Relaxed structures: Cs2GeF2Cl4

In Cs2GeF2Cl4, one Ge atom in 4 was replaced by Al or Ga. All runs used one cell of 36 atoms, in which the atoms and the lattice relaxed.

Cs2GeF2Cl4 (I4/mmm), relaxed in r2SCAN+rVV10 (our DFT code):
{"group": "I4/mmm", "cell": {"a": 6.884, "c": 10.212}, "sites": [["Cl", "8h", 0.2367, 0.2367, 0], ["Cs", "4d", 0, 0.5, 0.25], ["F", "4e", 0, 0, 0.1768], ["Ge", "2a", 0, 0, 0]]}

Cs2GeF2Cl4 (I4/mmm), relaxed in LDA (CP2K):
{"group": "I4/mmm", "cell": {"a": 6.704, "c": 10.034}, "sites": [["Cl", "8h", 0.2408, 0.2408, 0], ["Cs", "4d", 0, 0.5, 0.25], ["F", "4e", 0, 0, 0.1794], ["Ge", "2a", 0, 0, 0]]}

Al substituting for Ge in Cs2GeF2Cl4 (I4/mmm), 1 in 4, spin-polarized, relaxed in r2SCAN (our DFT code):
{"group": "I4/mmm", "cell": {"a": 9.788, "c": 21.004}, "sites": [["Al", "2a", 0, 0, 0], ["Cl", "8i", 0, 0.2424, 0], ["Cl", "8j", 0, 0.2352, 0.5], ["Cl", "16n", 0, 0.2646, 0.2508], ["Cs", "16m", 0.2441, 0.2441, 0.1236], ["F", "4e", 0, 0, 0.083], ["F", "4e", 0, 0, 0.4142], ["F", "8g", 0, 0.5, 0.1642], ["Ge", "2b", 0, 0, 0.5], ["Ge", "4d", 0, 0.5, 0.25]]}

Al substituting for Ge in Cs2GeF2Cl4 (I4/mmm), 1 in 4, spin-polarized, relaxed in PBEsol (our DFT code):
{"group": "I4/mmm", "cell": {"a": 9.69, "c": 20.738}, "sites": [["Al", "2a", 0, 0, 0], ["Cl", "8i", 0, 0.2439, 0], ["Cl", "8j", 0, 0.2373, 0.5], ["Cl", "16n", 0, 0.2626, 0.2509], ["Cs", "16m", 0.2434, 0.2434, 0.1231], ["F", "4e", 0, 0, 0.0846], ["F", "4e", 0, 0, 0.4124], ["F", "8g", 0, 0.5, 0.1624], ["Ge", "2b", 0, 0, 0.5], ["Ge", "4d", 0, 0.5, 0.25]]}

Al substituting for Ge in Cs2GeF2Cl4 (I4/mmm), 1 in 4, spin-polarized, relaxed in r2SCAN+rVV10 (our DFT code):
{"group": "I4/mmm", "cell": {"a": 9.575, "c": 20.805}, "sites": [["Al", "2a", 0, 0, 0], ["Cl", "8i", 0, 0.2469, 0], ["Cl", "8j", 0, 0.2396, 0.5], ["Cl", "16n", 0, 0.2601, 0.251], ["Cs", "16m", 0.2444, 0.2444, 0.1237], ["F", "4e", 0, 0, 0.084], ["F", "4e", 0, 0, 0.4131], ["F", "8g", 0, 0.5, 0.1632], ["Ge", "2b", 0, 0, 0.5], ["Ge", "4d", 0, 0.5, 0.25]]}

Al substituting for Ge in Cs2GeF2Cl4 (I4/mmm), 1 in 4, spin-polarized, relaxed in LDA (CP2K):
{"group": "I4/mmm", "cell": {"a": 9.308, "c": 20.478}, "sites": [["Al", "2a", 0, 0, 0], ["Cl", "8i", 0, 0.2511, 0], ["Cl", "8j", 0, 0.2441, 0.5], ["Cl", "16n", 0, 0.2555, 0.251], ["Cs", "16m", 0.2445, 0.2445, 0.1232], ["F", "4e", 0, 0, 0.0853], ["F", "4e", 0, 0, 0.4119], ["F", "8g", 0, 0.5, 0.1621], ["Ge", "2b", 0, 0, 0.5], ["Ge", "4d", 0, 0.5, 0.25]]}

Ga substituting for Ge in Cs2GeF2Cl4 (I4/mmm), 1 in 4, spin-polarized, relaxed in r2SCAN (our DFT code):
{"group": "I4/mmm", "cell": {"a": 9.77, "c": 21.08}, "sites": [["Cl", "8i", 0, 0.2452, 0], ["Cl", "8j", 0, 0.2355, 0.5], ["Cl", "16n", 0, 0.2643, 0.251], ["Cs", "16m", 0.2432, 0.2432, 0.1236], ["F", "4e", 0, 0, 0.0879], ["F", "4e", 0, 0, 0.4145], ["F", "8g", 0, 0.5, 0.1645], ["Ga", "2a", 0, 0, 0], ["Ge", "2b", 0, 0, 0.5], ["Ge", "4d", 0, 0.5, 0.25]]}

Ga substituting for Ge in Cs2GeF2Cl4 (I4/mmm), 1 in 4, spin-polarized, relaxed in PBEsol (our DFT code):
{"group": "I4/mmm", "cell": {"a": 9.668, "c": 20.83}, "sites": [["Cl", "8i", 0, 0.2467, 0], ["Cl", "8j", 0, 0.2377, 0.5], ["Cl", "16n", 0, 0.2622, 0.2511], ["Cs", "16m", 0.2423, 0.2423, 0.1229], ["F", "4e", 0, 0, 0.0898], ["F", "4e", 0, 0, 0.4128], ["F", "8g", 0, 0.5, 0.1628], ["Ga", "2a", 0, 0, 0], ["Ge", "2b", 0, 0, 0.5], ["Ge", "4d", 0, 0.5, 0.25]]}

Ga substituting for Ge in Cs2GeF2Cl4 (I4/mmm), 1 in 4, spin-polarized, relaxed in r2SCAN+rVV10 (our DFT code):
{"group": "I4/mmm", "cell": {"a": 9.56, "c": 20.867}, "sites": [["Cl", "8i", 0, 0.2495, 0], ["Cl", "8j", 0, 0.2398, 0.5], ["Cl", "16n", 0, 0.2598, 0.2512], ["Cs", "16m", 0.2437, 0.2437, 0.1237], ["F", "4e", 0, 0, 0.0892], ["F", "4e", 0, 0, 0.4134], ["F", "8g", 0, 0.5, 0.1634], ["Ga", "2a", 0, 0, 0], ["Ge", "2b", 0, 0, 0.5], ["Ge", "4d", 0, 0.5, 0.25]]}

Ga substituting for Ge in Cs2GeF2Cl4 (I4/mmm), 1 in 4, spin-polarized, relaxed in LDA (CP2K):
{"group": "I4/mmm", "cell": {"a": 9.292, "c": 20.555}, "sites": [["Cl", "8i", 0, 0.2536, 0], ["Cl", "8j", 0, 0.2444, 0.5], ["Cl", "16n", 0, 0.2552, 0.2512], ["Cs", "16m", 0.2432, 0.2432, 0.1232], ["F", "4e", 0, 0, 0.0914], ["F", "4e", 0, 0, 0.4123], ["F", "8g", 0, 0.5, 0.1624], ["Ga", "2a", 0, 0, 0], ["Ge", "2b", 0, 0, 0.5], ["Ge", "4d", 0, 0.5, 0.25]]}
